Relaxed structures: amorphous SiO2/HfO2 with an oxide layer of 50% Tc and 50% Y

Each slab has the added oxide between SiO2 below and HfO2 above. Learned potentials melted, quenched and relaxed it. DFT then relaxed only its middle, for up to 12 steps.

A slab (Hf24O116Si24Tc4Y4), relaxed in r2SCAN:
172
Lattice="10.5 0 0 0 10.5 0 0 0 31" pbc="T T F"
O 8.543 4.627 5.337
O 1.223 1.496 5.368
O 0.797 4.043 5.361
O 10.306 6.548 5.359
O 5.775 4.204 5.598
O 3.434 2.932 5.653
O 0.224 9.252 5.697
Si 10.056 5 5.842
Si 1.808 2.898 5.977
Si 1.114 0.074 6.15
Si 7.151 4.893 6.161
O 6.842 6.506 6.193
O 2.092 7.518 6.189
Si 0.482 7.724 6.241
O 2.669 10.062 6.203
O 4.549 8.046 6.499
Si 4.738 3.371 6.555
Si 3.081 8.616 6.837
Si 5.918 7.465 7.13
O 5.706 2.26 7.326
O 0.391 0.531 7.518
O 10.038 4.964 7.473
O 1.788 3.089 7.615
O 7.397 4.171 7.608
O 6.677 8.809 7.612
O 8.363 1.619 7.703
O 4.088 4.281 7.752
O 0.072 7.45 7.817
Si 7.131 2.637 8.092
Si 9.507 0.617 8.325
O 5.611 6.534 8.423
O 2.691 8.867 8.402
O 8.942 9.605 8.43
Si 2.647 4.184 8.487
O 1.87 5.605 8.477
Si 0.286 5.98 8.497
Si 7.537 9.067 8.958
O 4.489 10.26 9.605
O 7.067 2.642 9.703
O 9.949 1.054 9.786
O 7.48 7.7 9.818
Si 2.988 9.664 9.761
Si 6.291 6.588 9.875
O 2.816 3.792 10.04
O 10.218 5.793 10
O 6.971 10.176 9.992
O 2.16 0.448 10.349
O 7.044 5.302 10.465
Si 5.586 10.431 10.775
O 9.907 3.301 10.949
O 5.03 6.847 10.854
O 2.907 8.557 10.944
Si 9.803 1.708 11.224
Si 7.02 2.261 11.279
Si 10.197 4.841 11.323
O 5.676 1.39 11.452
Si 2.607 3.993 11.638
O 8.319 1.418 11.784
Si 2.046 0.941 11.916
O 1.199 4.782 11.97
Si 7.335 5.063 12.049
O 5.186 9.444 11.992
O 0.445 1.104 12.206
O 2.641 2.448 12.194
O 6.968 3.517 12.28
O 3.788 4.931 12.271
O 8.942 5.338 12.273
Si 4.709 6.279 12.342
Si 3.672 8.942 12.331
O 2.794 10.27 12.831
O 6.221 5.915 12.916
O 3.91 7.511 13.107
O 4.41 9.78 15.575
O 6.03 2.916 16.426
O 9.952 5.958 16.607
O 8.646 8.953 16.593
Tc 4.447 9.375 17.201
O 3.208 8.158 17.349
O 6.018 8.671 17.435
O 9.969 0.728 17.456
Tc 9.479 9.614 17.888
O 4.071 0.384 18.009
Tc 6.258 3.299 18.065
O 6.686 4.953 18.202
O 0.344 8.642 18.214
Tc 9.897 5.887 18.261
O 9.421 4.291 18.628
O 7.541 2.266 18.754
O 8.646 6.957 18.821
O 0.993 6.096 18.902
O 4.836 3.047 18.96
O 8.443 9.804 19.294
Y 10.012 1.99 19.435
Y 6.328 7.219 19.356
Y 2.892 1.888 19.45
Y 2.93 7.266 19.468
O 1.235 3.308 19.569
O 4.637 8.726 19.583
O 1.193 0.495 19.73
O 4.621 5.918 19.735
O 9.723 3.296 21.237
O 3.166 3.404 21.201
O 6.62 8.513 21.183
O 2.669 8.638 21.198
O 6.427 0.52 21.342
O 3.301 0.728 21.254
O 9.708 0.739 21.306
O 6.475 3.451 21.271
Hf 1.151 4.426 21.335
O 9.926 5.774 21.341
O 2.581 5.955 21.275
O 6.723 5.962 21.254
O 9.982 8.681 21.313
Hf 4.777 4.662 21.423
Hf 4.761 9.705 21.398
Hf 1.087 9.924 21.486
Hf 8.204 9.78 21.648
Hf 8.187 4.549 21.794
Hf 6.396 1.926 22.831
O 1.215 3.052 22.821
Hf 10.006 7.194 22.844
O 4.665 8.29 22.838
Hf 3.097 1.998 22.859
Hf 9.9 1.979 22.895
Hf 2.78 7.218 22.867
Hf 6.481 7.217 22.859
O 4.751 3.102 23.087
O 4.73 5.785 23.133
O 8.215 8.323 23.103
O 1.168 0.563 23.182
O 8.156 3.081 23.196
O 1.16 8.35 23.16
O 4.709 0.535 23.318
O 8.193 0.525 23.306
O 1.162 5.786 23.328
O 8.179 5.798 23.352
O 2.939 1.676 24.954
O 6.444 1.677 24.955
O 9.932 1.68 24.96
O 2.948 6.931 24.96
O 6.443 6.929 24.963
O 9.942 6.932 24.968
O 2.942 4.403 25.145
O 6.442 4.402 25.154
O 9.939 4.406 25.158
O 6.442 9.649 25.156
O 2.938 9.651 25.154
O 9.937 9.651 25.16
Hf 1.188 0.268 25.443
Hf 4.691 0.265 25.437
Hf 8.188 0.269 25.444
Hf 1.193 5.522 25.444
Hf 4.692 5.52 25.442
Hf 8.19 5.521 25.45
Hf 2.94 2.933 26.536
Hf 6.439 2.929 26.541
Hf 9.938 2.933 26.544
Hf 2.941 8.182 26.547
Hf 6.44 8.181 26.55
Hf 9.939 8.184 26.554
O 1.188 1.641 26.911
O 4.691 1.637 26.906
O 8.186 1.638 26.917
O 1.198 6.89 26.919
O 4.691 6.887 26.92
O 8.189 6.889 26.926
O 1.193 4.081 26.966
O 4.687 4.079 26.967
O 8.188 4.08 26.974
O 1.189 9.333 26.974
O 4.69 9.331 26.97
O 8.188 9.332 26.978

A slab (Hf24O116Si24Tc4Y4), relaxed in r2SCAN:
172
Lattice="10.5 0 0 0 10.5 0 0 0 31" pbc="T T F"
O 5.078 5.465 5.345
O 4.267 8.167 5.291
O 4.216 2.88 5.419
O 3.462 0.288 5.534
O 9.48 2.924 5.731
O 1.594 2.156 5.813
O 6.843 3.628 5.783
O 1.657 8.867 5.93
Si 5.261 3.991 6.044
Si 5.203 6.975 5.97
Si 3.259 9.254 6.041
Si 3.172 1.799 6.09
O 6.788 7.422 6.072
O 10.28 0.239 6.166
O 8.656 5.58 6.254
O 9.494 8.159 6.302
Si 0.085 1.847 6.362
Si 8.335 3.964 6.358
Si 8.275 7.118 6.734
Si 0.212 9.227 6.653
O 4.516 6.729 7.41
O 3.715 9.208 7.612
O 3.427 1.845 7.701
O 4.916 3.97 7.657
O 8.313 3.641 7.938
O 0.013 2.103 7.964
O 0.502 9.185 8.272
O 8.092 7.309 8.354
Si 3.869 7.798 8.409
Si 4.4 2.756 8.63
Si 9.313 2.744 8.832
O 2.362 7.375 8.837
O 5.733 1.923 9.025
Si 0.976 8.053 9.355
O 10.322 6.923 9.454
O 5.001 7.96 9.516
O 8.39 1.639 9.572
O 10.114 3.839 9.701
Si 8.741 7.048 9.824
O 3.637 3.234 9.999
Si 6.899 1.919 10.188
O 8.081 5.749 10.541
O 1.247 8.644 10.843
O 8.646 8.258 10.93
O 7.098 3.327 11.003
Si 4.611 8.198 11.036
Si 0.3 4.137 11.113
O 1.238 5.485 11.133
O 3.792 9.62 11.06
O 6.503 0.692 11.158
O 1.331 2.93 11.431
O 3.79 6.854 11.435
Si 2.947 3.076 11.478
Si 7.97 4.556 11.658
O 5.984 8.515 11.809
Si 2.545 5.965 11.995
O 3.411 1.657 12.122
O 9.513 4.19 12.099
O 3.217 4.484 12.339
Si 6.347 10.045 12.282
Si 3.57 0.064 12.377
Si 8.744 8.55 12.54
Si 1.301 8.604 12.472
O 7.811 9.843 12.949
O 7.237 4.975 13.023
O 1.881 7.126 12.994
O 10.285 8.853 12.97
O 2.266 9.819 13.045
O 5.012 10.44 13.158
O 8.243 7.327 13.445
Si 7.213 6.22 14.082
O 5.697 6.689 14.264
O 10.406 3.657 15.071
O 5.709 0.79 15.451
O 7.865 5.977 15.567
O 4.414 8.79 15.62
O 9.196 1.305 15.798
O 1.45 1.485 15.845
Y 4.242 6.365 15.76
O 0.325 7.99 15.982
Tc 10.465 2.357 16.115
O 5.712 4.492 16.099
O 2.775 4.913 16.165
Tc 5.465 9.924 16.379
O 6.971 9.154 16.756
O 8.274 3.647 16.892
Y 8.627 7.544 16.911
Tc 6.941 4.594 17.298
O 2.121 9.549 17.491
Tc 0.991 8.22 17.558
O 2.135 6.911 17.701
O 4.613 10.459 17.799
O 0.247 2.729 17.869
Y 2.356 1.223 17.99
O 4.511 6.075 17.985
O 10.017 9.319 18.021
Hf 2.854 4.817 18.086
O 7.307 6.132 18.072
O 10.145 6.652 18.075
O 3.598 2.957 18.193
O 6.251 3.772 18.686
O 1.299 4.707 19.563
O 0.971 1.006 19.706
O 0.974 8.153 19.716
O 6.157 1.181 19.827
O 6.226 8.105 19.762
O 3.519 1.085 19.913
O 8.968 1.131 19.897
O 9.111 4.54 19.913
O 3.595 8.077 19.894
Hf 4.842 2.711 20.011
O 3.934 4.682 20.047
Hf 4.904 6.583 19.968
O 8.945 8.056 20.008
Hf 10.22 2.782 20.069
Hf 10.226 6.349 20.083
Hf 10.12 9.823 20.143
Y 4.973 9.856 20.128
O 6.468 6.109 21.236
Hf 7.521 1.129 21.359
O 6.423 3.067 21.382
Hf 2.401 4.646 21.416
Hf 2.302 8.115 21.418
Hf 7.517 8.075 21.382
Hf 2.243 1.044 21.468
O 1.161 2.893 21.469
Hf 7.741 4.575 21.471
O 1.175 6.338 21.555
O 1.086 9.825 21.603
O 6.496 9.857 21.675
O 3.69 2.809 21.82
O 8.984 2.808 21.847
O 8.943 9.871 21.831
O 8.962 6.324 21.87
O 3.716 6.413 21.854
O 3.599 9.861 21.906
O 2.538 1.102 23.526
O 7.788 1.099 23.526
O 2.538 4.6 23.528
O 7.786 4.601 23.528
O 2.538 8.101 23.525
O 7.789 8.097 23.525
O 5.066 1.102 23.727
O 10.318 1.098 23.726
O 5.066 4.604 23.726
O 10.316 4.596 23.727
O 5.067 8.102 23.724
O 10.317 8.099 23.724
Hf 9.205 2.847 24.012
Hf 3.956 2.852 24.011
Hf 9.206 6.348 24.011
Hf 3.955 6.353 24.011
Hf 9.207 9.849 24.011
Hf 3.956 9.851 24.011
Hf 1.294 1.097 25.114
Hf 6.541 1.1 25.113
Hf 1.292 4.596 25.113
Hf 6.541 4.601 25.114
Hf 1.291 8.097 25.112
Hf 6.543 8.1 25.112
O 0.148 2.846 25.538
O 2.59 2.849 25.484
O 7.836 2.849 25.483
O 5.396 2.853 25.539
O 0.149 6.347 25.536
O 2.59 6.351 25.485
O 5.398 6.354 25.538
O 7.84 6.352 25.485
O 0.148 9.847 25.538
O 2.59 9.849 25.484
O 5.398 9.85 25.538
O 7.838 9.852 25.482

A slab (Hf24O116Si24Tc4Y4), relaxed in r2SCAN:
172
Lattice="10.5 0 0 0 10.5 0 0 0 31" pbc="T T F"
O 6.141 0.869 5.284
O 4.824 8.987 5.405
O 6.362 3.542 5.511
O 5.346 5.989 5.462
O 8.602 1.873 5.571
O 3.577 0.885 5.904
Si 7.016 2.098 5.911
Si 4.957 0.007 6.012
O 0.947 1.643 6.045
O 10.083 3.88 6.034
O 1.465 5.712 6.138
O 9.335 6.486 6.095
Si 5.143 7.518 6.072
Si 9.977 2.309 6.38
Si 5.979 4.816 6.44
Si 10.425 5.354 6.59
O 6.708 7.78 6.552
Si 2.174 0.802 6.725
O 1.809 9.721 6.697
O 3.753 7.246 6.935
Si 7.979 6.825 6.97
O 7.331 5.355 7.159
Si 2.366 6.455 7.289
O 6.782 2.084 7.524
O 5.356 10.391 7.61
O 5.014 4.557 7.721
O 1.222 7.476 7.834
O 9.706 1.882 7.926
Si 1.21 9.049 8.044
O 10.347 5.186 8.206
O 2.41 1.189 8.321
O 8.545 7.534 8.29
O 10.334 9.829 8.319
Si 6.513 0.741 8.381
O 2.702 5.34 8.416
O 7.905 10.429 8.399
Si 9.359 0.531 8.76
Si 4.13 4.897 9.037
O 2.091 9.368 9.38
Si 2.479 0.4 9.737
Si 10.156 5.039 9.789
O 6.154 1.141 9.874
Si 8.427 7.368 9.88
O 3.991 3.591 10.034
O 10.228 3.46 10.075
O 4.551 6.115 10.053
O 8.764 5.79 10.205
O 9.428 1.01 10.318
O 6.953 7.864 10.342
O 3.831 0.262 10.573
O 1.453 1.29 10.598
O 0.826 5.688 10.706
O 9.508 8.3 10.655
Si 0.065 2.071 10.788
Si 5.275 0.687 11.143
Si 4.142 3.371 11.667
Si 4.334 6.254 11.684
Si 6.547 8.363 11.848
O 6.008 9.925 11.867
O 5.063 2.064 11.991
O 2.78 6.59 12.113
Si 1.203 6.183 12.196
O 2.688 3.124 12.344
O 4.719 4.769 12.261
O 5.306 7.403 12.276
Si 9.532 8.45 12.3
O 0.123 2.487 12.37
O 0.145 7.289 12.742
O 7.929 8.183 12.708
O 9.942 9.876 12.847
Si 1.342 3.293 13.205
O 1.038 4.924 13.3
O 8.402 3.001 13.948
Y 9.727 1.087 14.06
O 7.18 5.464 14.319
O 1.184 2.545 14.598
O 5.716 3.194 14.809
Tc 7.24 3.894 14.908
O 8.005 0.82 15.505
O 3.164 5.365 15.772
O 2.747 0.542 15.973
O 10.446 0.514 15.99
Y 0.942 5.777 15.979
O 0.621 7.81 16.091
O 4.142 8.787 16.421
O 7.791 3.922 16.57
Hf 1.107 1.964 16.737
O 8.669 9.009 16.736
O 0.339 3.844 16.842
Tc 8.662 0.229 17.038
Tc 3.224 9.925 17.241
O 3.299 3.216 17.291
Tc 3.665 4.888 17.408
O 5.337 5.326 17.374
O 9.616 6.163 17.638
O 9.534 1.928 17.84
Hf 10.396 8.161 17.823
O 2.162 5.916 17.906
O 7.29 0.495 18.044
O 1.946 8.997 17.98
Hf 9.24 4.227 18.147
O 1.901 1.07 18.243
O 4.33 0.069 18.431
O 9.823 10.079 18.566
O 3.855 4.982 19.361
O 7.865 5.035 19.579
O 0.5 7.296 19.627
O 7.784 2.532 19.726
O 0.004 4.55 19.663
Y 5.88 6.265 19.703
O 3.995 7.538 19.733
O 7.721 7.62 19.766
Hf 9.308 1.222 19.93
Y 6.009 1.071 19.988
O 4.151 2.322 19.958
Hf 2.337 6.398 20.078
Hf 2.491 1.217 20.152
O 0.624 1.997 20.222
Hf 9.299 6.369 20.374
O 8.103 10.451 20.748
O 2.72 10.014 20.926
O 5.645 9.829 21.081
O 2.249 4.751 21.295
O 5.796 4.769 21.271
Hf 4.1 3.663 21.449
Hf 7.59 3.71 21.445
Hf 0.508 3.61 21.485
Hf 4.025 8.652 21.455
Hf 7.431 8.726 21.462
O 9.258 2.289 21.837
O 9.291 4.878 21.811
O 5.828 7.425 21.842
O 2.398 2.327 21.922
O 5.919 2.319 21.877
O 2.492 7.323 21.854
O 9.12 7.578 21.915
O 0.567 3.442 23.558
O 4.061 3.445 23.556
O 7.569 3.442 23.555
O 0.566 8.691 23.553
O 4.061 8.694 23.553
O 7.569 8.692 23.55
O 0.57 0.915 23.747
O 4.069 0.919 23.747
O 7.57 0.917 23.749
O 0.572 6.164 23.749
O 4.069 6.168 23.748
O 7.571 6.166 23.742
Hf 2.319 2.036 24.04
Hf 5.82 2.034 24.039
Hf 9.321 2.033 24.04
Hf 2.319 7.285 24.039
Hf 5.821 7.284 24.034
Hf 9.322 7.283 24.036
Hf 0.57 4.698 25.142
Hf 4.069 4.701 25.139
Hf 7.571 4.7 25.135
Hf 0.569 9.947 25.138
Hf 7.57 9.946 25.136
Hf 4.068 9.95 25.137
O 2.318 3.409 25.512
O 5.819 3.409 25.507
O 9.32 3.406 25.511
O 2.317 8.658 25.508
O 5.819 8.658 25.502
O 9.319 8.655 25.505
O 2.32 0.6 25.567
O 5.819 0.598 25.566
O 9.32 0.597 25.567
O 5.822 5.849 25.563
O 9.319 5.849 25.565
O 2.322 5.851 25.569

A slab (Hf24O116Si24Tc4Y4), relaxed in r2SCAN:
172
Lattice="10.5 0 0 0 10.5 0 0 0 31" pbc="T T F"
O 1.266 4.502 5.405
O 0.423 7.21 5.513
O 9.204 5.132 5.582
O 2.024 1.841 5.731
O 6.231 4.824 5.77
O 7.524 7.031 5.839
O 1.295 9.807 5.798
O 6.347 9.361 5.92
Si 0.225 5.643 5.97
O 9.134 9.117 5.953
O 3.734 3.728 6.114
Si 2.143 3.384 6.234
Si 7.704 5.474 6.176
Si 0.193 8.676 6.238
O 3.873 10.435 6.322
Si 7.675 8.526 6.4
Si 2.305 0.413 6.464
Si 4.957 4.532 6.798
Si 5.14 9.681 6.995
O 4.251 5.845 7.437
O 0.579 5.734 7.563
O 7.866 5.01 7.725
O 4.654 8.32 7.734
O 1.551 3.405 7.776
O 0.396 8.59 7.83
O 2.048 0.667 8.048
O 5.615 3.677 8.015
O 7.579 8.41 8.026
O 5.914 10.472 8.197
O 7.849 2.363 8.464
Si 7.139 3.821 8.544
Si 4.088 7.032 8.524
Si 1.022 4.642 8.688
O 2.556 7.418 8.875
Si 7.001 9.549 9.02
Si 1.189 8.236 9.178
O 8.136 0.027 9.573
O 10.176 4.709 9.601
Si 2.032 0.609 9.672
O 2.26 4.891 9.735
O 4.591 6.215 9.841
Si 7.775 1.572 9.905
O 8.372 6.978 9.967
O 1.638 9.56 9.99
O 3.553 1.026 10.13
O 7.175 4.337 10.086
O 0.356 7.217 10.182
Si 9.695 6.083 10.347
O 6.393 8.686 10.268
O 0.954 1.542 10.449
O 6.217 1.664 10.417
Si 3.648 5.057 10.619
O 4.321 3.535 10.659
Si 4.676 1.979 10.831
O 8.883 2.062 10.95
Si 7.387 7.68 11.057
Si 7.481 4.956 11.536
Si 10.276 1.474 11.626
O 9.059 5.399 11.719
O 6.632 6.404 11.786
O 10.022 10.357 11.827
O 3.566 5.596 12.107
O 8.162 8.506 12.201
O 4.653 1.43 12.422
O 6.892 3.933 12.614
Si 9.464 9.248 12.816
O 0.084 8 12.946
O 2.467 10.185 12.853
O 0.05 2.211 12.989
O 4.96 8.981 12.972
Tc 4.065 10.426 13.292
Y 4.876 6.494 13.585
O 2.746 7.522 13.858
O 0.921 5.442 14.021
Tc 1.119 7.115 14.135
Si 7.135 4.079 14.228
O 9.193 9.777 14.285
O 8.655 4.236 14.633
O 4.261 4.498 14.587
O 2.243 2.677 14.715
O 6.583 5.555 14.653
O 4.107 0.212 14.928
O 6.633 2.687 14.922
Y 10.412 3.105 15
Tc 3.347 3.557 15.692
O 4.683 7.45 15.691
O 0.745 7.626 15.681
O 6.877 0.322 16.239
O 8.938 1.688 16.163
Si 7.264 1.91 16.23
Hf 8.641 9.91 16.165
O 10.092 5.079 16.444
O 4.309 2.488 16.533
Y 8.096 5.775 16.586
O 8.662 7.98 16.649
O 2.543 4.672 16.763
O 0.82 2.622 17.05
O 5.676 5.488 17.129
Tc 4.876 7.006 17.392
O 6.952 2.768 17.542
O 10.016 10.069 17.635
Hf 0.706 4.545 17.958
O 3.295 7.054 17.997
O 5.999 8.234 17.962
Hf 10.189 1.631 18.366
O 0.673 6.55 18.501
Hf 9.864 8.053 18.482
O 8.379 6.412 18.778
O 9.679 3.549 18.852
O 5.08 0.997 19.342
O 8.377 1.097 19.347
O 5.261 6.344 19.429
Hf 6.617 2.16 19.46
O 1.256 1.443 19.641
O 1.608 4.653 19.817
Hf 6.899 7.436 19.868
O 0.831 8.613 19.926
O 8.637 8.722 19.855
O 6.675 3.873 20.408
Hf 1.553 6.655 20.437
O 3.295 9.197 20.656
O 3.744 3.613 20.831
O 6.414 9.142 20.837
Y 8.91 4.649 20.863
Hf 1.574 10.244 20.905
Hf 4.809 10.38 20.939
Hf 1.791 3.001 21.043
Hf 4.973 5.063 20.978
Hf 8.305 10.339 20.992
O 10.19 0.387 21.441
O 6.764 1.144 21.423
O 3.293 6.327 21.428
O 10.363 6.34 21.381
O 3.062 1.151 21.505
O 10.405 3.27 21.492
O 6.88 6.291 21.459
O 1.529 5.044 23.086
O 5.033 5.036 23.089
O 8.529 5.039 23.086
O 1.524 10.29 23.086
O 5.031 10.287 23.091
O 8.521 10.29 23.089
O 1.53 2.314 23.287
O 5.03 2.311 23.294
O 8.527 2.315 23.29
O 1.528 7.567 23.272
O 5.026 7.561 23.279
O 8.525 7.564 23.276
Hf 3.277 1.2 23.582
Hf 6.778 1.197 23.583
Hf 10.277 1.2 23.575
Hf 3.275 6.447 23.57
Hf 6.777 6.445 23.57
Hf 10.276 6.449 23.564
Hf 1.53 3.786 24.672
Hf 5.031 3.782 24.676
Hf 8.531 3.785 24.674
Hf 1.526 9.03 24.665
Hf 5.028 9.028 24.67
Hf 8.526 9.029 24.668
O 3.277 5.074 25.041
O 6.781 5.073 25.044
O 10.279 5.075 25.037
O 3.272 10.318 25.044
O 6.775 10.317 25.049
O 10.272 10.319 25.04
O 3.279 2.634 25.108
O 6.781 2.632 25.11
O 10.281 2.634 25.103
O 3.274 7.878 25.096
O 6.776 7.876 25.096
O 10.277 7.879 25.091

A slab (Hf24O116Si24Tc4Y4), relaxed in r2SCAN:
172
Lattice="10.5 0 0 0 10.5 0 0 0 31" pbc="T T F"
O 4.432 2.27 5.286
O 1.666 3.479 5.403
O 6.175 0.134 5.572
O 9.395 3.806 5.63
O 7.003 2.709 5.704
Si 5.783 1.675 6.013
Si 3.135 2.977 6.019
O 8.606 9.774 5.955
O 7.207 5.324 6.246
O 6.801 7.912 6.228
O 0.163 8.031 6.278
Si 0.353 3.848 6.354
Si 7.929 3.869 6.357
Si 7.053 9.508 6.398
O 0.58 0.2 6.512
O 3.737 4.37 6.584
O 2.503 6.864 6.731
Si 10.016 9.482 6.695
O 2.725 1.775 7.025
O 0.433 5.36 6.971
Si 6.63 6.561 7.133
Si 0.928 6.899 7.184
Si 3.577 5.791 7.33
O 5.041 6.431 7.422
Si 1.262 1.297 7.514
O 0.365 2.667 7.501
O 5.627 1.62 7.648
O 8.175 3.65 7.943
O 6.676 9.743 7.971
O 9.646 9.429 8.263
O 7.392 6.573 8.578
Si 6.426 0.661 8.705
O 0.65 7.372 8.739
O 2.892 5.455 8.761
O 1.536 0.612 8.943
O 7.923 1.244 8.968
Si 8.241 2.785 9.287
Si 10.253 8.525 9.459
Si 8.087 6.664 10.044
O 5.681 0.415 10.128
O 9.619 2.958 10.129
O 9.121 5.436 10.216
O 8.958 7.99 10.231
O 7.016 3.242 10.301
Si 3.337 5.583 10.281
O 4.947 5.677 10.32
Si 1.711 0.009 10.413
O 0.65 9.309 10.537
O 3.244 9.983 10.547
O 2.905 4.283 11.137
O 2.754 6.881 11.084
Si 4.529 0.213 11.243
Si 9.64 4.236 11.154
O 7.068 6.662 11.3
O 1.446 1.121 11.564
Si 5.711 5.928 11.725
O 3.996 1.66 11.793
Si 7.077 3.427 11.9
O 0.497 4.534 11.895
O 8.551 3.918 12.319
O 5.99 4.479 12.422
Si 1.98 4.373 12.474
Si 2.587 1.578 12.639
O 4.878 9.873 12.607
O 6.848 1.993 12.706
O 4.776 6.743 12.748
Si 3.155 6.964 12.677
O 2.195 2.998 13.286
O 2.396 5.678 13.35
O 2.817 8.359 13.36
O 9.803 6.802 13.568
O 2.751 0.437 13.762
Si 3.74 9.635 13.813
Tc 6.675 1.975 14.526
O 10.428 4.463 14.807
O 5.054 1.796 14.854
O 7.267 3.44 15.143
Tc 10.068 6.104 15.073
O 7.533 0.701 15.252
O 4.31 9.431 15.281
O 0.931 7.022 15.758
O 8.535 6.144 15.903
O 4.782 3.694 16.464
O 3.659 6.149 16.58
O 9.767 10.321 17.108
O 2.582 0.592 17.16
Y 8.551 4.23 17.296
Hf 3.97 9.704 17.26
Tc 4.602 4.99 17.48
O 0.003 5.249 17.46
O 6.182 5.703 17.647
Hf 1.648 6.254 17.625
Y 7.851 0.607 17.65
O 6.071 9.739 17.659
O 6.937 2.672 17.796
O 2.75 8.215 17.846
Hf 0.753 0.711 17.89
O 9.958 2.421 17.982
O 2.785 4.546 18.178
O 10.312 7.71 18.479
O 4.837 4.329 19.336
Y 6.259 8.358 19.424
O 8.444 9.477 19.381
O 4.191 9.714 19.397
O 8.293 4.275 19.525
O 0.894 9.619 19.53
O 1.624 6.631 19.629
O 1.336 1.637 19.657
O 4.632 1.862 19.688
O 4.526 7.027 19.707
O 8.141 1.631 19.755
Hf 6.47 2.914 19.81
O 8.175 7.147 19.846
Hf 2.967 3.164 19.889
Tc 9.734 8.35 19.943
O 1.102 4.037 19.959
Hf 2.874 8.262 19.993
Hf 9.899 2.992 20.05
O 6.161 9.687 21.098
Hf 4.584 0.443 21.167
Hf 8.111 5.625 21.213
Y 8.031 0.234 21.328
Hf 1.2 0.407 21.286
O 6.429 4.461 21.255
Hf 1.234 5.535 21.283
Hf 4.777 5.747 21.252
O 3.104 4.505 21.358
O 10.056 7.069 21.362
O 9.994 9.526 21.43
O 2.825 9.723 21.481
O 9.822 4.549 21.557
O 10.028 1.737 21.672
O 2.863 1.817 21.673
O 6.302 1.773 21.665
O 6.406 6.954 21.736
O 2.898 7.03 21.753
O 1.156 0.654 23.371
O 4.658 0.658 23.371
O 8.164 0.654 23.372
O 1.155 5.904 23.372
O 4.654 5.907 23.37
O 8.164 5.905 23.372
O 1.156 3.182 23.567
O 4.652 3.185 23.564
O 8.153 3.183 23.569
O 1.152 8.432 23.571
O 4.652 8.434 23.567
O 8.15 8.431 23.57
Hf 2.903 2.071 23.854
Hf 6.402 2.072 23.856
Hf 9.904 2.069 23.855
Hf 2.901 7.322 23.856
Hf 6.4 7.321 23.858
Hf 9.901 7.319 23.858
Hf 1.155 4.656 24.956
Hf 4.653 4.657 24.955
Hf 8.156 4.656 24.956
Hf 1.153 9.907 24.957
Hf 4.653 9.907 24.956
Hf 8.153 9.905 24.956
O 2.903 0.701 25.327
O 6.405 0.701 25.326
O 9.905 0.699 25.329
O 2.903 5.952 25.329
O 6.404 5.95 25.326
O 9.906 5.95 25.331
O 2.905 3.51 25.381
O 6.401 3.511 25.38
O 9.905 3.51 25.378
O 2.904 8.761 25.382
O 6.399 8.76 25.384
O 9.9 8.759 25.381
